Relaxed crystal structures

MgAs4 (P21/c), relaxed in r2SCAN:
{"group": "P2_1/c", "cell": {"a": 5.381, "b": 5.474, "c": 8.054, "beta": 98.64}, "sites": [["Mg", "2a", 0, 0, 0], ["As", "4e", 0.2295, 0.2924, 0.2518], ["As", "4e", 0.3886, 0.6221, 0.0951]]}

SiAs3 (R-3m), relaxed in r2SCAN:
{"group": "R-3m", "cell": {"a": 3.641, "c": 54.52}, "sites": [["Si", "6c", 0, 0, 0.0214], ["As", "6c", 0, 0, 0.2921], ["As", "6c", 0, 0, 0.4426], ["As", "6c", 0, 0, 0.1341]]}

MgSiAs2 (P-4m2), relaxed in r2SCAN:
{"group": "P-4m2", "cell": {"a": 3.912, "c": 6.091}, "sites": [["Mg", "1a", 0, 0, 0], ["Si", "1c", 0.5, 0.5, 0.5], ["As", "2g", 0, 0.5, 0.2737]]}

MgSiAs2 (C222), relaxed in r2SCAN:
{"group": "C222", "cell": {"a": 16.072, "b": 5.96, "c": 5.845}, "sites": [["Mg", "2c", 0.5, 0, 0.5], ["Mg", "4e", 0.3258, 0, 0], ["Si", "2a", 0, 0, 0], ["Si", "4f", 0.1636, 0, 0.5], ["As", "8l", 0.0854, 0.2226, 0.2387], ["As", "4k", 0.25, 0.25, 0.7056]]}

MgSiAs2 (C222), relaxed in r2SCAN:
{"group": "C222", "cell": {"a": 37.712, "b": 5.784, "c": 5.986}, "sites": [["Mg", "2c", 0.5, 0, 0.5], ["Mg", "4f", 0.0748, 0, 0.5], ["Mg", "4f", 0.3538, 0, 0.5], ["Mg", "4e", 0.2852, 0, 0], ["Si", "2a", 0, 0, 0], ["Si", "4e", 0.4301, 0, 0], ["Si", "4e", 0.1412, 0, 0], ["Si", "4f", 0.2139, 0, 0.5], ["As", "8l", 0.036, 0.2447, 0.2304], ["As", "8l", 0.1082, 0.2668, 0.7798], ["As", "8l", 0.1787, 0.2099, 0.2452], ["As", "4k", 0.25, 0.25, 0.7098]]}

MgSiAs2 (P-42c), relaxed in r2SCAN:
{"group": "P-42c", "cell": {"a": 5.884, "c": 10.8}, "sites": [["Mg", "2f", 0.5, 0.5, 0], ["Mg", "2d", 0, 0.5, 0.25], ["Si", "2e", 0, 0, 0], ["Si", "2b", 0.5, 0, 0.25], ["As", "8n", 0.2567, 0.221, 0.1228]]}

MgAs4 (P41212), relaxed in HSEsol:
{"group": "P4_12_12", "cell": {"a": 5.371, "c": 15.763}, "sites": [["Mg", "4a", 0.3014, 0.3014, 0], ["As", "8b", 0.479, 0.5975, 0.125], ["As", "8b", 0.675, 0.9309, 0.0472]]}

Si27As4 (I-43m), relaxed in r2SCANh:
{"group": "I-43m", "cell": {"a": 10.833}, "sites": [["As", "8c", 0.1147, 0.1147, 0.1147], ["Si", "6b", 0, 0.5, 0.5], ["Si", "24g", 0.2495, 0.2495, 1.0051], ["Si", "24g", 0.3765, 0.3765, 0.1276]]}

Si11As4 (F-43m), relaxed in r2SCAN:
{"group": "F-43m", "cell": {"a": 10.792}, "sites": [["As", "16e", 0.1131, 0.1131, 0.1131], ["Si", "24g", 0.0053, 0.25, 0.25], ["Si", "4b", 0.5, 0.5, 0.5], ["Si", "16e", 0.6249, 0.6249, 0.6249]]}

Si19As4 (P3m1), relaxed in r2SCANh:
{"group": "P3m1", "cell": {"a": 7.651, "c": 9.363}, "sites": [["As", "1a", 0, 0, 0.229], ["As", "3d", 0.1517, 0.8483, 0.9235], ["Si", "3d", 0.4959, 0.5041, -0.0062], ["Si", "3d", 0.4993, 0.5007, 0.2468], ["Si", "3d", 0.8353, 0.1647, 0.3337], ["Si", "1b", "1/3", "2/3", 0.3331], ["Si", "3d", 0.8337, 0.1663, 0.5851], ["Si", "1b", "1/3", "2/3", 0.5835], ["Si", "3d", 0.1679, 0.8321, 0.6696], ["Si", "1c", "2/3", "1/3", 0.6658], ["Si", "1c", "2/3", "1/3", 0.9155]]}

Si11As4 (F-43m), relaxed in r2SCANh:
{"group": "F-43m", "cell": {"a": 10.779}, "sites": [["As", "16e", 0.1135, 0.1135, 0.1135], ["Si", "24g", 0.0054, 0.25, 0.25], ["Si", "4b", 0.5, 0.5, 0.5], ["Si", "16e", 0.6249, 0.6249, 0.6249]]}

Si11As4 (P-4m2), relaxed in r2SCAN:
{"group": "P-4m2", "cell": {"a": 7.636, "c": 5.391}, "sites": [["As", "4j", 0.2245, 0, 0.2311], ["Si", "1b", 0.5, 0.5, 0], ["Si", "2g", 0, 0.5, 0.9785], ["Si", "4i", 0.2486, 0.2486, 0.5], ["Si", "4k", 0.2471, 0.5, 0.2443]]}

Si11As4 (P-3m1), relaxed in r2SCAN:
{"group": "P-3m1", "cell": {"a": 3.765, "c": 54.291}, "sites": [["Si", "2d", "1/3", "2/3", 0.0075], ["Si", "2d", "1/3", "2/3", 0.0506], ["As", "2c", 0, 0, 0.0699], ["As", "2d", "1/3", "2/3", 0.8631], ["Si", "2d", "1/3", "2/3", 0.1562], ["Si", "2d", "1/3", "2/3", 0.1993], ["Si", "2c", 0, 0, 0.2143], ["Si", "2c", 0, 0, 0.2577], ["Si", "2d", "1/3", "2/3", 0.7272], ["Si", "2d", "1/3", "2/3", 0.6841], ["As", "2d", "1/3", "2/3", 0.3352], ["As", "2d", "1/3", "2/3", 0.5991], ["Si", "2d", "1/3", "2/3", 0.4201], ["Si", "2d", "1/3", "2/3", 0.4633], ["Si", "2c", 0, 0, 0.4783]]}

Si11As4 (C2/m), relaxed in r2SCAN:
{"group": "C2/m", "cell": {"a": 25.15, "b": 3.766, "c": 16.421, "beta": 122.34}, "sites": [["Si", "4i", 0.9877, 0, 0.919], ["As", "4i", 0.6408, 0, 1.0013], ["Si", "4i", 0.2809, 0, 0.0385], ["Si", "4i", 0.922, 0, 0.0907], ["As", "4i", 0.5813, 0, 0.1562], ["Si", "4i", 0.8627, 0, 0.2657], ["Si", "4i", 0.5124, 0, 0.3303], ["Si", "4i", 0.1621, 0, 0.3924], ["Si", "4i", 0.8047, 0, 0.4442], ["Si", "4i", 0.4553, 0, 0.5061], ["Si", "4i", 0.107, 0, 0.5712], ["As", "4i", 0.7591, 0, 0.6467], ["Si", "4i", 0.4001, 0, 0.6846], ["Si", "4i", 0.0488, 0, 0.7473], ["As", "4i", 0.706, 0, 0.8072]]}
